Relaxed surfaces of Cs5SiBiAs2 (Pnma)

Miller indices refer to the conventional cell with roughly a = 15.1 Å, b = 6.2 Å, c = 16.2 Å. A slab's termination, or an adsorbate's site, needn't be the most stable one. Unless it was free, the lattice is the bulk crystal's, which may come from another functional.

A (001) slab (8 As, 4 Bi, 20 Cs and 4 Si atoms), relaxed in r2SCAN with the first 14 atoms held:
36
Lattice="6.0663 0 0 0 15.3004 0 0 0 31.589" pbc="T T F"
Cs 1.517 8.644 12.56
Si 4.55 11.118 12.819
Bi 4.55 13.731 13.169
Cs 1.517 0.792 14.257
Cs 4.55 5.909 14.585
As 4.55 9.673 14.6
Cs 1.517 11.82 15.175
Cs 1.517 4.17 16.414
As 4.55 2.023 16.989
Cs 4.55 13.559 17.004
Cs 1.517 8.442 17.332
Bi 4.55 6.08 18.42
Si 4.55 3.467 18.77
Cs 1.517 0.994 19.029
Cs 4.55 3.864 7.912
Cs 1.517 9.368 8.613
As 1.517 5.923 9.046
Cs 4.55 14.783 9.313
Bi 1.517 1.742 9.863
Si 1.517 4.286 10.604
As 4.55 10.476 10.612
Cs 4.55 6.729 10.908
Cs 1.517 12.889 10.943
Cs 4.55 2.419 12.395
As 1.517 4.699 12.853
As 1.517 12.35 18.736
Cs 4.55 10.069 19.194
Cs 1.517 5.239 20.646
Cs 4.55 14.379 20.681
As 4.55 2.826 20.977
Si 1.517 11.936 20.984
Bi 1.517 9.392 21.726
Cs 4.55 7.133 22.276
As 1.517 13.573 22.543
Cs 1.517 1.718 22.976
Cs 4.55 11.514 23.677

A (102) slab (16 As, 8 Bi, 40 Cs and 8 Si atoms), relaxed in r2SCAN:
72
Lattice="6.0663 0 0 0 34.7409 0 0 0 30.3849" pbc="T T F"
Cs 4.55 17.355 7.826
Cs 4.55 13.171 8.048
As 4.55 30.929 8.692
Cs 1.517 29.026 8.932
As 1.517 15.522 9.074
Cs 4.55 0.375 9.251
Cs 4.55 26.006 9.545
Bi 1.517 11.351 9.872
As 4.55 20.198 9.883
Cs 1.517 22.35 9.902
Cs 4.55 4.702 10.022
Cs 1.517 32.925 9.971
Cs 4.55 8.764 10.072
Si 1.517 13.896 10.677
Bi 1.517 2.231 10.858
Si 4.55 30.555 10.917
Cs 1.517 18.567 11.192
Cs 4.55 16.26 11.65
As 1.517 6.408 11.898
As 4.55 28.486 11.932
Si 4.55 20.931 12.026
Bi 4.55 32.712 12.442
Cs 4.55 12.203 12.483
Bi 4.55 23.551 12.514
Si 1.517 4.238 12.609
As 1.517 14.358 12.929
Cs 1.517 30.068 13.227
Cs 4.55 1.75 13.388
Cs 1.517 26.106 13.361
Cs 1.517 9.828 13.453
As 4.55 19.54 13.823
Cs 4.55 6.261 14.096
Cs 1.517 34.273 14.412
Cs 1.517 21.801 14.504
As 1.517 3.62 14.815
Cs 1.517 17.658 14.834
As 4.55 9.857 15.57
Cs 4.55 30.56 15.55
Cs 4.55 26.417 15.881
Cs 4.55 13.945 15.973
Cs 1.517 7.216 16.289
As 1.517 28.678 16.561
Cs 4.55 3.649 16.932
Cs 1.517 11.727 16.997
Cs 4.55 22.112 17.024
Cs 4.55 18.15 17.158
As 4.55 33.86 17.456
Si 4.55 9.239 17.776
Cs 1.517 1.274 17.902
Bi 1.517 15.506 17.943
Bi 1.517 24.667 17.871
Si 1.517 27.287 18.359
As 4.55 7.069 18.487
As 1.517 19.732 18.453
Cs 1.517 31.958 18.734
Cs 4.55 29.651 19.193
Bi 4.55 11.246 19.527
Si 1.517 17.663 19.468
Si 4.55 34.322 19.707
Cs 1.517 4.713 20.313
Cs 1.517 8.775 20.362
Cs 4.55 15.293 20.414
Bi 4.55 2.126 20.513
Cs 4.55 25.868 20.483
As 1.517 28.02 20.502
Cs 1.517 22.212 20.84
Cs 1.517 13.102 21.134
As 4.55 32.696 21.311
Cs 4.55 19.192 21.453
As 1.517 17.289 21.693
Cs 1.517 0.306 22.337
Cs 1.517 30.863 22.559

A (101) slab (8 As, 4 Bi, 20 Cs and 4 Si atoms), relaxed in r2SCAN with the first 14 atoms held:
36
Lattice="6.0663 0 0 0 22.4638 0 0 0 27.3092" pbc="T T F"
Si 1.517 2.827 11.89
As 1.517 14.568 12.315
Cs 4.55 17.219 12.33
Cs 4.55 0.624 12.98
Cs 1.517 20.564 12.953
As 4.55 9.535 13.148
Cs 4.55 4.702 13.525
Cs 1.517 7.34 13.785
As 1.517 2.507 14.161
Cs 1.517 11.419 14.329
Cs 4.55 13.942 14.356
Cs 1.517 17.288 14.979
As 4.55 19.938 14.994
Si 4.55 9.215 15.419
Cs 4.55 16.567 7.63
Bi 1.517 14.162 8.171
Cs 4.55 3.024 9.119
Cs 4.55 20.464 9.428
Bi 1.517 0.772 10.23
As 1.517 17.988 10.19
Si 1.517 15.698 10.297
Cs 4.55 6.988 10.385
Cs 4.55 13.381 10.457
Cs 1.517 11.044 10.64
As 1.517 4.93 10.973
As 4.55 7.112 16.336
Cs 4.55 0.998 16.669
Cs 1.517 5.054 16.925
Cs 1.517 21.125 16.852
Si 4.55 18.808 17.012
Bi 4.55 11.271 17.079
As 4.55 16.518 17.119
Cs 1.517 14.042 17.881
Cs 1.517 9.018 18.19
Bi 4.55 20.344 19.138
Cs 1.517 17.939 19.68
